Relaxed structures from a DFT study of Ga on Si's site at the 90° Shockley partial in Si (Fd-3m)

They can include metastable forms and reference structures, such as a clean host or a free molecule. Learned potentials proposed many of the starting structures, and made any amorphous part.

The defect in the dipole's cell (GaSi575, net moment 0.2 μB), relaxed in r2SCAN:
576
Lattice="18.8602 -18.9094 0.0129 21.0645 18.9094 -0.0214 0 0 15.3992" pbc="T T T"
Si 19.643 -16.151 0.019
Si 21.833 -15.35 0.02
Si 15.069 -13 0.012
Si 21.738 -12.992 0.014
Si 17.291 -12.205 0.016
Si 23.924 -12.162 0.013
Si 10.548 -9.879 0.014
Si 17.262 -9.838 0.012
Si 23.899 -9.82 0.009
Si 19.488 -9.054 0.012
Si 19.521 -6.691 0.012
Si 26.128 -6.698 0.002
Si 8.262 -5.888 0.009
Si 15.07 -5.9 0.005
Si 21.749 -5.901 0.009
Si 28.34 -5.931 0.024
Si 28.385 -3.586 0.032
Si 15.169 -3.533 0.005
Si 21.856 -3.541 0.01
Si 3.684 -2.759 0.02
Si 17.442 -2.758 0.005
Si 24.09 -2.749 0.002
Si 17.74 -0.408 0.014
Si 1.085 0.395 0.031
Si 19.979 0.396 -0.005
Si 20.26 2.747 0.006
Si 34.025 2.708 0.001
Si 7.342 2.789 0.002
Si 13.745 2.893 0.017
Si 22.508 3.542 0.006
Si 36.234 3.542 0.01
Si 15.954 3.603 0.007
Si 29.347 5.82 0.032
Si 16.017 5.94 0.011
Si 22.619 5.901 0.005
Si 31.602 6.627 -0.009
Si 18.228 6.708 0.004
Si 24.863 6.675 0.006
Si 24.895 9.043 0.004
Si 11.645 9.063 -0.008
Si 18.251 9.055 0.007
Si 13.852 9.824 0.026
Si 20.459 9.847 0
Si 27.13 9.825 0.014
Si 20.425 12.204 -0.002
Si 27.105 12.201 0.001
Si 16.027 12.933 -0.007
Si 22.635 12.993 -0.004
Si 22.539 15.353 -0.006
Si 18.11 16.132 -0.008
Si 3.35 -0.4 0.081
Si 7.632 0.426 0.072
Si 29.3 3.433 0.06
Si 13.829 12.158 0.059
Si 30.599 -2.866 0.167
Si 13.35 0.61 0.263
Si 31.146 -0.627 0.664
Si 11.136 0.614 1.255
Si 33.347 -0.613 1.667
Si 11.721 -3.429 1.806
Si 10.579 2.865 1.76
Si 16.332 -16.146 1.944
Si 18.533 -15.347 1.947
Si 18.423 -12.989 1.938
Si 25.025 -12.96 1.924
Si 13.893 -12.261 1.935
Si 20.631 -12.199 1.937
Si 13.892 -9.868 1.928
Si 20.598 -9.842 1.934
Si 27.188 -9.819 1.908
Si 16.131 -9.066 1.939
Si 29.407 -9.094 1.928
Si 9.431 -9.048 1.94
Si 22.807 -9.042 1.935
Si 29.402 -6.774 1.935
Si 16.167 -6.689 1.941
Si 22.836 -6.691 1.933
Si 9.437 -6.643 1.93
Si 18.414 -5.909 1.938
Si 25.051 -5.908 1.927
Si 11.688 -5.829 1.869
Si 25.143 -3.555 1.929
Si 4.836 -3.537 1.949
Si 18.52 -3.544 1.941
Si 33.754 -2.902 1.932
Si 20.77 -2.752 1.931
Si 14.058 -2.704 1.909
Si 21.048 -0.4 1.914
Si 27.619 -0.425 1.883
Si 23.318 0.39 1.865
Si 37.713 0.401 1.917
Si 23.608 2.742 1.926
Si 4.079 2.759 1.935
Si 16.966 2.754 1.937
Si 32.724 3.377 1.916
Si 19.192 3.543 1.933
Si 25.894 3.49 1.921
Si 6.231 3.607 1.906
Si 12.713 3.728 1.921
Si 32.716 5.792 1.914
Si 19.299 5.9 1.93
Si 25.986 5.868 1.923
Si 12.736 6.036 1.932
Si 14.951 6.737 1.936
Si 21.522 6.695 1.928
Si 8.344 6.768 1.864
Si 28.263 9.032 1.943
Si 14.955 9.066 1.947
Si 21.558 9.056 1.928
Si 17.157 9.843 1.932
Si 23.783 9.844 1.926
Si 17.121 12.186 1.932
Si 23.758 12.209 1.924
Si 19.313 12.987 1.925
Si 25.982 13.006 1.926
Si 19.214 15.338 1.918
Si 21.401 16.141 1.918
Si 21.084 18.5 1.927
Si 31.599 -6.018 2.025
Si 27.359 -2.782 1.958
Si 7.061 -2.709 1.956
Si 14.53 -0.375 2.01
Si 4.482 0.412 2.001
Si 16.748 0.398 1.962
Si 30.363 2.655 2.027
Si 28.247 6.637 1.96
Si 31.579 -3.695 2.095
Si 6.794 -0.343 2.107
Si 29.818 0.34 2.318
Si 11.234 -0.345 3.462
Si 34.254 0.335 3.681
Si 9.471 3.682 3.696
Si 26.091 -9.068 3.841
Si 12.775 -9.038 3.845
Si 12.793 -6.637 3.824
Si 24.077 -2.758 3.849
Si 10.661 -2.652 3.754
Si 24.298 -0.403 3.824
Si 36.566 -0.417 3.787
Si 1.106 0.403 3.848
Si 26.517 0.37 3.775
Si 33.979 2.702 3.819
Si 13.684 2.781 3.828
Si 22.513 3.539 3.849
Si 36.207 3.527 3.833
Si 22.628 5.904 3.849
Si 9.451 6.007 3.766
Si 31.606 6.626 3.85
Si 24.875 6.683 3.844
Si 24.911 9.06 3.847
Si 20.416 12.194 3.85
Si 27.147 12.254 3.848
Si 22.624 12.984 3.847
Si 22.522 15.341 3.842
Si 18.11 16.145 3.84
Si 19.652 -16.147 3.871
Si 21.839 -15.344 3.872
Si 15.061 -13.015 3.856
Si 21.735 -12.992 3.863
Si 17.286 -12.218 3.861
Si 23.928 -12.194 3.858
Si 10.546 -9.878 3.861
Si 17.262 -9.851 3.858
Si 23.891 -9.851 3.857
Si 19.487 -9.063 3.858
Si 19.522 -6.701 3.857
Si 26.095 -6.74 3.851
Si 28.31 -6.037 3.856
Si 15.054 -5.874 3.863
Si 21.746 -5.905 3.856
Si 8.325 -5.808 3.863
Si 28.333 -3.729 3.865
Si 34.819 -3.615 3.884
Si 15.128 -3.496 3.87
Si 21.851 -3.549 3.853
Si 8.313 -3.392 3.854
Si 3.659 -2.767 3.865
Si 17.421 -2.746 3.867
Si 3.338 -0.407 3.871
Si 17.724 -0.395 3.923
Si 13.431 0.423 3.902
Si 19.995 0.394 3.873
Si 20.266 2.747 3.858
Si 26.983 2.7 3.875
Si 7.298 2.891 3.857
Si 15.9 3.551 3.857
Si 29.352 5.817 3.912
Si 15.994 5.904 3.86
Si 18.209 6.685 3.853
Si 11.644 6.772 3.853
Si 18.24 9.036 3.853
Si 11.64 9.093 3.86
Si 13.859 9.812 3.881
Si 20.448 9.837 3.852
Si 27.149 9.863 3.857
Si 13.844 12.135 3.915
Si 16.024 12.952 3.866
Si 30.468 -2.869 4.027
Si 29.325 3.415 3.982
Si 7.705 0.601 4.123
Si 29.91 -0.616 4.529
Si 9.909 0.605 5.124
Si 27.696 -0.612 5.525
Si 10.447 2.849 5.629
Si 11.711 -3.439 5.739
Si 33.415 -0.43 5.716
Si 37.698 0.394 5.706
Si 8.359 6.749 5.716
Si 21.104 18.509 5.744
Si 16.297 -16.156 5.785
Si 18.508 -15.36 5.792
Si 18.412 -12.999 5.789
Si 25.025 -12.945 5.797
Si 13.937 -12.213 5.782
Si 20.622 -12.21 5.789
Si 20.587 -9.853 5.786
Si 13.913 -9.836 5.77
Si 27.196 -9.827 5.761
Si 9.43 -9.053 5.788
Si 16.149 -9.052 5.781
Si 22.796 -9.06 5.781
Si 29.402 -9.064 5.796
Si 9.435 -6.651 5.785
Si 16.181 -6.684 5.778
Si 22.818 -6.713 5.783
Si 29.399 -6.741 5.804
Si 31.604 -6 5.846
Si 18.425 -5.908 5.781
Si 25.029 -5.942 5.777
Si 11.682 -5.837 5.763
Si 25.091 -3.606 5.779
Si 4.821 -3.55 5.781
Si 18.533 -3.548 5.78
Si 27.301 -2.895 5.77
Si 20.783 -2.752 5.78
Si 33.706 -2.793 5.786
Si 7.032 -2.711 5.771
Si 14.018 -2.699 5.818
Si 21.066 -0.402 5.791
Si 4.322 0.406 5.823
Si 16.588 0.404 5.846
Si 23.305 0.402 5.773
Si 16.949 2.747 5.785
Si 4.085 2.771 5.783
Si 23.597 2.753 5.78
Si 19.181 3.536 5.777
Si 25.872 3.524 5.78
Si 32.857 3.501 5.783
Si 6.242 3.629 5.801
Si 12.659 3.582 5.755
Si 12.704 5.928 5.764
Si 19.295 5.896 5.778
Si 25.972 5.892 5.779
Si 32.78 5.875 5.773
Si 14.917 6.692 5.786
Si 21.521 6.688 5.773
Si 28.229 6.662 5.807
Si 14.94 9.032 5.802
Si 21.556 9.049 5.774
Si 28.257 9.048 5.786
Si 17.147 9.814 5.779
Si 23.781 9.834 5.772
Si 17.124 12.156 5.776
Si 23.753 12.199 5.769
Si 19.309 12.986 5.773
Si 25.973 12.996 5.77
Si 19.216 15.345 5.768
Si 21.406 16.145 5.768
Si 31.579 -3.676 5.901
Si 6.53 -0.376 5.884
Si 14.266 -0.337 5.947
Si 30.63 2.678 5.886
Si 31.229 0.37 6.18
Si 9.816 -0.376 7.309
Si 26.78 0.332 7.543
Si 10.411 -2.684 7.596
Si 24.457 -0.409 7.641
Si 34.516 0.371 7.606
Si 9.467 3.675 7.588
Si 9.443 5.998 7.643
Si 19.646 -16.15 7.715
Si 21.835 -15.349 7.718
Si 15.069 -13 7.714
Si 21.739 -12.991 7.713
Si 17.291 -12.206 7.716
Si 23.925 -12.161 7.712
Si 10.548 -9.871 7.716
Si 17.261 -9.839 7.712
Si 23.9 -9.819 7.709
Si 12.784 -9.058 7.697
Si 19.487 -9.054 7.711
Si 26.108 -9.036 7.687
Si 12.815 -6.672 7.674
Si 19.52 -6.692 7.712
Si 26.13 -6.696 7.702
Si 8.262 -5.887 7.709
Si 15.07 -5.9 7.705
Si 21.748 -5.902 7.709
Si 28.342 -5.929 7.724
Si 28.387 -3.583 7.733
Si 34.808 -3.632 7.687
Si 8.188 -3.514 7.698
Si 15.169 -3.533 7.704
Si 21.855 -3.542 7.709
Si 3.684 -2.758 7.72
Si 17.442 -2.759 7.705
Si 24.09 -2.752 7.702
Si 17.739 -0.408 7.713
Si 36.726 -0.41 7.664
Si 1.086 0.396 7.729
Si 19.977 0.395 7.695
Si 20.254 2.746 7.703
Si 27.021 2.695 7.666
Si 34.009 2.706 7.718
Si 7.343 2.789 7.702
Si 13.743 2.893 7.717
Si 29.334 3.427 7.739
Si 22.5 3.543 7.701
Si 36.224 3.544 7.704
Si 15.952 3.603 7.708
Si 29.358 5.827 7.719
Si 16.017 5.939 7.711
Si 22.616 5.902 7.702
Si 31.608 6.637 7.699
Si 11.647 6.74 7.684
Si 18.227 6.707 7.704
Si 24.86 6.678 7.704
Si 24.893 9.046 7.701
Si 11.645 9.063 7.692
Si 18.251 9.054 7.706
Si 13.852 9.824 7.726
Si 20.458 9.848 7.7
Si 27.127 9.833 7.709
Si 20.425 12.204 7.697
Si 27.104 12.207 7.698
Si 16.024 12.941 7.691
Si 22.634 12.994 7.696
Si 22.539 15.353 7.693
Si 18.106 16.134 7.69
Si 3.351 -0.399 7.781
Si 7.633 0.426 7.772
Si 13.829 12.157 7.759
Si 30.6 -2.849 7.861
Si 13.35 0.61 7.963
Si 31.137 -0.603 8.371
Si 11.136 0.614 8.955
Si 33.344 -0.604 9.371
Si 11.721 -3.429 9.506
Si 10.579 2.866 9.461
Si 16.335 -16.146 9.636
Si 18.535 -15.347 9.64
Si 18.423 -12.989 9.638
Si 25.025 -12.959 9.623
Si 13.894 -12.26 9.638
Si 20.631 -12.199 9.636
Si 13.892 -9.867 9.63
Si 20.599 -9.842 9.633
Si 27.188 -9.818 9.608
Si 16.131 -9.066 9.639
Si 29.407 -9.093 9.628
Si 9.432 -9.046 9.643
Si 22.807 -9.042 9.635
Si 29.402 -6.772 9.635
Si 16.167 -6.689 9.641
Si 22.837 -6.691 9.633
Si 9.437 -6.642 9.63
Si 18.414 -5.909 9.637
Si 25.052 -5.907 9.627
Si 11.688 -5.828 9.569
Si 25.144 -3.555 9.63
Si 4.837 -3.537 9.649
Si 18.52 -3.544 9.641
Si 33.75 -2.896 9.632
Si 20.771 -2.752 9.631
Si 14.058 -2.704 9.608
Si 21.049 -0.4 9.613
Si 27.62 -0.425 9.59
Si 23.32 0.39 9.565
Si 37.712 0.402 9.616
Si 23.609 2.742 9.611
Si 4.079 2.759 9.634
Si 16.966 2.753 9.637
Si 32.726 3.379 9.638
Si 19.192 3.543 9.633
Si 25.895 3.491 9.607
Si 6.23 3.607 9.605
Si 12.712 3.729 9.622
Si 32.717 5.795 9.623
Si 19.299 5.899 9.629
Si 25.986 5.869 9.616
Si 12.736 6.036 9.632
Si 14.951 6.737 9.636
Si 21.522 6.695 9.628
Si 8.344 6.768 9.563
Si 28.263 9.035 9.63
Si 14.956 9.066 9.647
Si 21.558 9.056 9.627
Si 17.156 9.844 9.63
Si 23.783 9.844 9.626
Si 17.121 12.188 9.627
Si 23.758 12.209 9.624
Si 19.313 12.987 9.623
Si 25.982 13.006 9.626
Si 19.213 15.339 9.615
Si 21.401 16.142 9.616
Si 21.084 18.501 9.625
Si 31.597 -6.011 9.72
Si 27.36 -2.782 9.66
Si 7.061 -2.709 9.656
Si 14.53 -0.375 9.71
Si 4.482 0.412 9.7
Si 16.747 0.398 9.662
Si 30.364 2.659 9.729
Si 28.246 6.642 9.653
Si 31.575 -3.686 9.792
Si 6.795 -0.343 9.807
Si 29.814 0.346 10.037
Si 11.235 -0.345 11.162
Si 34.255 0.337 11.39
Si 9.47 3.683 11.396
Si 26.091 -9.068 11.54
Si 12.774 -9.037 11.546
Si 12.793 -6.637 11.524
Si 24.078 -2.755 11.549
Si 10.661 -2.652 11.454
Si 24.303 -0.4 11.524
Si 36.565 -0.417 11.486
Si 1.105 0.403 11.547
Si 26.52 0.38 11.478
Si 34.001 2.709 11.532
Si 13.686 2.781 11.528
Si 22.522 3.538 11.544
Si 36.223 3.527 11.525
Si 22.63 5.903 11.547
Si 9.451 6.008 11.466
Si 24.877 6.681 11.543
Si 24.912 9.057 11.545
Si 20.417 12.194 11.549
Si 27.148 12.249 11.546
Si 22.625 12.983 11.546
Si 22.521 15.341 11.541
Si 18.112 16.145 11.538
Si 19.65 -16.147 11.568
Si 21.837 -15.344 11.57
Si 15.064 -13.013 11.558
Si 21.735 -12.993 11.562
Si 17.287 -12.216 11.56
Si 23.928 -12.195 11.558
Si 10.546 -9.883 11.562
Si 23.891 -9.851 11.556
Si 17.263 -9.849 11.558
Si 19.488 -9.061 11.558
Si 19.523 -6.7 11.557
Si 26.095 -6.74 11.552
Si 28.31 -6.035 11.557
Si 15.054 -5.874 11.563
Si 21.747 -5.904 11.556
Si 8.325 -5.809 11.564
Si 28.333 -3.727 11.567
Si 34.821 -3.619 11.579
Si 15.129 -3.496 11.569
Si 21.852 -3.548 11.552
Si 8.313 -3.393 11.554
Si 3.659 -2.768 11.564
Si 17.422 -2.745 11.567
Si 3.337 -0.408 11.57
Si 17.725 -0.395 11.622
Si 13.431 0.423 11.602
Si 19.996 0.394 11.572
Si 20.272 2.747 11.555
Si 26.975 2.714 11.556
Si 7.297 2.891 11.557
Si 15.902 3.552 11.557
Si 29.339 5.819 11.596
Si 15.995 5.905 11.56
Si 31.6 6.621 11.557
Si 18.21 6.685 11.553
Si 11.644 6.773 11.553
Si 18.241 9.037 11.551
Si 11.639 9.094 11.56
Si 13.859 9.816 11.579
Si 20.449 9.836 11.552
Si 27.152 9.857 11.554
Si 13.842 12.14 11.611
Si 16.025 12.949 11.562
Si 30.468 -2.866 11.724
Si 29.292 3.434 11.658
Si 7.705 0.601 11.823
Si 29.935 -0.61 12.248
Si 9.909 0.605 12.824
Si 27.709 -0.599 13.226
Si 10.447 2.85 13.328
Si 11.711 -3.439 13.438
Si 33.42 -0.457 13.42
Si 37.698 0.392 13.406
Si 8.358 6.749 13.415
Si 21.103 18.509 13.444
Si 16.3 -16.156 13.485
Si 18.511 -15.361 13.492
Si 18.411 -12.999 13.489
Si 25.024 -12.945 13.497
Si 13.939 -12.203 13.482
Si 20.622 -12.21 13.488
Si 20.588 -9.853 13.486
Si 13.919 -9.829 13.469
Si 27.195 -9.827 13.461
Si 9.429 -9.056 13.488
Si 22.796 -9.06 13.48
Si 29.402 -9.064 13.495
Si 16.152 -9.047 13.481
Si 9.435 -6.654 13.485
Si 16.183 -6.68 13.478
Si 22.819 -6.712 13.482
Si 29.399 -6.741 13.503
Si 31.605 -5.998 13.545
Si 18.427 -5.905 13.481
Si 25.03 -5.939 13.477
Si 11.681 -5.838 13.462
Si 4.821 -3.553 13.48
Si 25.095 -3.602 13.479
Si 18.535 -3.546 13.48
Si 27.304 -2.883 13.47
Si 20.784 -2.751 13.479
Si 33.719 -2.81 13.487
Si 7.031 -2.712 13.471
Si 14.018 -2.699 13.518
Si 21.068 -0.401 13.49
Si 4.321 0.406 13.522
Si 16.589 0.404 13.545
Si 23.306 0.404 13.472
Si 16.954 2.748 13.485
Si 4.082 2.771 13.483
Si 23.601 2.755 13.479
Si 19.188 3.536 13.476
Si 25.874 3.524 13.478
Si 32.882 3.497 13.476
Si 6.24 3.629 13.501
Si 12.659 3.583 13.455
Si 12.704 5.929 13.463
Si 19.297 5.897 13.477
Si 25.973 5.891 13.478
Si 32.793 5.866 13.471
Si 14.917 6.694 13.485
Si 21.525 6.686 13.473
Si 28.231 6.656 13.507
Si 14.939 9.034 13.5
Si 21.558 9.047 13.474
Si 28.258 9.042 13.486
Si 17.148 9.813 13.477
Si 23.784 9.831 13.472
Si 17.124 12.155 13.474
Si 23.754 12.197 13.469
Si 19.31 12.986 13.472
Si 25.975 12.991 13.47
Si 19.216 15.344 13.467
Si 21.407 16.145 13.467
Si 31.581 -3.674 13.599
Si 6.529 -0.377 13.583
Si 14.267 -0.337 13.647
Ga 30.608 2.69 13.578
Si 31.27 0.359 13.895
Si 9.816 -0.377 15.009
Si 26.778 0.343 15.241
Si 10.411 -2.685 15.296
Si 24.458 -0.406 15.341
Si 34.52 0.368 15.303
Si 9.467 3.675 15.287
Si 9.442 5.998 15.342
Si 12.782 -9.059 15.395
Si 26.107 -9.038 15.386
Si 12.814 -6.673 15.374
Si 34.813 -3.643 15.39
Si 8.188 -3.514 15.398
Si 36.727 -0.413 15.366
Si 27.01 2.706 15.384
Si 11.648 6.74 15.383
